Relaxed point defects in Sc3Al17Ca46 (P1)

Each is one defect in a periodic cell, named by the atoms that it adds and removes. Nearby atoms may have rearranged, and its site needn't be the most stable one. Unless it was free, the lattice is the bulk crystal's, which may come from another functional.

One interstitial N atom (Al34Ca92NSc6, net moment 0.7 μB), relaxed in r2SCAN with the lattice free:
133
Lattice="-4.8092 -8.2087 -0.024 14.2126 -8.2429 -0.0019 -4.4002 7.5816 26.9134" pbc="T T T"
Al 4.695 -8.287 0.002
Al 4.748 -2.751 0.043
Al 0 -0.065 0.025
Al 9.464 -10.981 0.111
Al -0.002 -5.572 0.069
Al 9.512 -5.592 0.05
Ca -3.004 -5.518 1.231
Ca 6.503 -5.484 1.21
Ca 1.429 -8.506 1.325
Ca 10.954 -8.476 1.326
Ca 7.675 -13.184 1.673
Ca 2.996 -4.935 1.706
Ca 4.123 -11.147 1.882
Ca -2.125 -9.21 1.912
Ca 7.341 -9.165 1.905
Ca -0.588 -2.889 1.9
Sc 9.735 -11.081 3.488
Ca 4.308 -8.017 3.475
Ca 0.095 -5.932 3.53
Ca -0.335 0.26 3.487
Ca 9.614 -5.963 3.555
Sc 5.118 -2.914 3.708
Al 6.438 -11.24 4.284
Al 1.805 -3.028 4.32
Sc 6.299 -5.591 4.442
Sc -3.25 -5.415 4.479
Al 1.401 -8.552 4.599
Al 10.967 -8.599 4.606
Sc 8.046 -13.326 5.46
Ca 3.276 -11.385 5.452
Ca 7.586 -8.516 5.526
Ca -1.95 -8.432 5.492
N 5.485 -4.08 5.481
Ca -1.244 -3.069 5.466
Sc 3.542 -4.985 5.58
Ca 9.969 -10.528 7.012
Ca 3.596 -8.198 7.014
Ca 5.259 -2.221 7.053
Ca -1.138 0.04 7.071
Ca 0.323 -6.182 7.226
Ca 9.801 -6.246 7.244
Ca 6.309 -11.04 7.607
Ca 6.185 -5.584 7.573
Ca -3.307 -5.711 7.695
Ca 1.636 -2.756 7.667
Al 7.882 -13.73 8.771
Al 3.211 -5.506 8.783
Al 3.171 -11.084 8.937
Al 7.991 -8.542 8.911
Al 3.28 -0.263 8.943
Al -1.514 -2.876 8.968
Ca 5.022 -8.453 10.218
Ca 1.373 -7.834 10.345
Ca -4.688 -3.07 10.281
Ca 4.817 -3.092 10.304
Ca 0.311 -0.261 10.267
Ca 10.879 -7.851 10.366
Ca -1.859 -5.758 10.725
Ca 7.665 -5.776 10.657
Ca 5.906 -12.031 10.797
Ca 1.195 -3.852 10.818
Ca 3.657 -5.764 12.415
Ca -1.719 -2.681 12.428
Ca 7.794 -2.711 12.433
Ca -1.042 2.465 12.416
Ca 7.968 -8.847 12.453
Ca 3.265 -0.629 12.478
Al 0.171 -5.779 13.2
Al 9.674 -5.786 13.182
Al 4.873 -8.54 13.395
Al 0.169 -0.303 13.435
Al 4.858 -3.058 13.668
Al -4.658 -3.039 13.653
Ca 1.775 -8.197 14.35
Ca 6.072 -11.301 14.422
Ca -2.788 -6.101 14.393
Ca 6.723 -6.111 14.376
Ca 1.367 -3.071 14.442
Ca -2.93 0.041 14.362
Ca 3.835 -4.958 16.087
Ca 6.947 -3.064 16.136
Ca -2.567 -3.042 16.119
Ca -0.868 3.263 16.099
Ca -5.859 -0.958 16.385
Ca 3.653 -0.975 16.401
Ca 4.707 -8.576 16.562
Ca 0.206 -5.731 16.573
Ca 9.707 -5.746 16.577
Ca 0 -0.354 16.587
Al 1.747 -8.581 17.915
Al -3.002 -5.897 17.909
Al 6.509 -5.916 17.916
Al 1.76 -3.222 17.927
Al -2.961 -0.354 17.925
Al -2.946 5.003 17.934
Ca 3.301 -6.074 19.267
Ca -1.206 -3.219 19.253
Ca 8.305 -3.24 19.271
Ca -1.409 2.15 19.28
Ca -4.858 -2.592 19.462
Ca 4.656 -2.609 19.477
Ca 6.048 -8.759 19.715
Ca 1.352 -0.533 19.731
Ca -0.331 -6.842 19.76
Ca -5.036 1.379 19.767
Ca 6.294 -5.7 21.438
Ca -2.569 -0.502 21.438
Ca 6.949 -0.517 21.447
Ca 1.585 2.532 21.439
Ca 1.729 -3.616 21.485
Ca -2.974 4.611 21.498
Al -6.069 -0.525 22.189
Al 3.442 -0.542 22.203
Al -1.371 -3.288 22.4
Al 8.141 -3.299 22.424
Al 3.355 -6.024 22.643
Al -1.356 2.198 22.653
Ca 5.22 -9.128 23.414
Ca -0.14 -6.05 23.431
Ca 5.053 -2.955 23.391
Ca -4.461 -2.936 23.384
Ca 0.511 -0.904 23.421
Ca -4.843 2.172 23.442
Ca 5.413 -6.048 25.092
Ca -2.362 0.31 25.117
Ca 7.151 0.287 25.106
Ca 0.718 2.176 25.079
Ca 2.152 -3.961 25.49
Ca -2.559 4.264 25.503
Ca 8.016 -3.352 25.579
Ca -1.487 -3.325 25.552
Ca -6.014 -0.478 25.591
Ca 3.497 -0.487 25.588
